Relaxed crystal structures

Gd2NiSb2 (P63mc), relaxed in r2SCAN:
{"group": "P6_3mc", "cell": {"a": 4.424, "c": 14.622}, "sites": [["Gd", "2b", "1/3", "2/3", 0], ["Gd", "2b", "1/3", "2/3", 0.2605], ["Ni", "2a", 0, 0, 0.0953], ["Sb", "2a", 0, 0, 0.3849], ["Sb", "2b", "1/3", "2/3", 0.6339]]}

Gd2NiAs2 (P63/mmc), relaxed in r2SCAN:
{"group": "P6_3/mmc", "cell": {"a": 4.106, "c": 14.513}, "sites": [["Gd", "4f", "1/3", "2/3", 0.1175], ["Ni", "2b", 0, 0, 0.25], ["As", "2a", 0, 0, 0], ["As", "2d", "1/3", "2/3", 0.75]]}

Gd2CuSb2 (P63/mmc), relaxed in r2SCAN:
{"group": "P6_3/mmc", "cell": {"a": 4.397, "c": 15.222}, "sites": [["Gd", "4f", "1/3", "2/3", 0.6141], ["Cu", "2b", 0, 0, 0.25], ["Sb", "2a", 0, 0, 0], ["Sb", "2c", "1/3", "2/3", 0.25]]}

Gd2CuBi2 (P63mc), relaxed in r2SCAN:
{"group": "P6_3mc", "cell": {"a": 4.53, "c": 15.225}, "sites": [["Gd", "2b", "1/3", "2/3", 0], ["Gd", "2b", "1/3", "2/3", 0.2703], ["Cu", "2a", 0, 0, 0.1038], ["Bi", "2a", 0, 0, 0.3837], ["Bi", "2b", "1/3", "2/3", 0.6387]]}

Gd2MgGe2 (P4/mbm), relaxed in r2SCAN:
{"group": "P4/mbm", "cell": {"a": 7.307, "c": 4.298}, "sites": [["Gd", "4h", 0.1779, 0.6779, 0.5], ["Ge", "4g", 0.3782, 0.8782, 0], ["Mg", "2a", 0, 0, 0]]}

CaGd2N2 (P4/nmm), relaxed in r2SCAN:
{"group": "P4/nmm", "origin": 2, "cell": {"a": 3.544, "c": 15.412}, "sites": [["Ca", "2c", 0.25, 0.25, 0.0987], ["N", "2c", 0.25, 0.25, 0.2565], ["Gd", "2c", 0.25, 0.25, 0.4211], ["N", "2c", 0.25, 0.25, 0.582], ["Gd", "2c", 0.25, 0.25, 0.7342]]}

LiGd2N2 (P4/nmm), relaxed in r2SCAN:
{"group": "P4/nmm", "origin": 2, "cell": {"a": 3.509, "c": 13.292}, "sites": [["Li", "2c", 0.25, 0.25, 0.0723], ["N", "2c", 0.25, 0.25, 0.2238], ["Gd", "2c", 0.25, 0.25, 0.4066], ["N", "2c", 0.25, 0.25, 0.5967], ["Gd", "2c", 0.25, 0.25, 0.7757]]}

KGd2N2 (I4/mmm), relaxed in r2SCAN:
{"group": "I4/mmm", "cell": {"a": 3.51, "c": 17.965}, "sites": [["K", "2a", 0, 0, 0], ["N", "4e", 0, 0, 0.1893], ["Gd", "4e", 0, 0, 0.3161]]}

Gd2InGe2 (P4/mbm), relaxed in r2SCAN:
{"group": "P4/mbm", "cell": {"a": 7.396, "c": 4.263}, "sites": [["Gd", "4h", 0.1789, 0.6789, 0.5], ["Ge", "4g", 0.3799, 0.8799, 0], ["In", "2a", 0, 0, 0]]}

Gd2PtSb2 (P63mc), relaxed in r2SCAN:
{"group": "P6_3mc", "cell": {"a": 4.543, "c": 14.558}, "sites": [["Gd", "2b", "1/3", "2/3", 0], ["Gd", "2b", "1/3", "2/3", 0.2631], ["Pt", "2a", 0, 0, 0.0988], ["Sb", "2a", 0, 0, 0.3864], ["Sb", "2b", "1/3", "2/3", 0.6429]]}
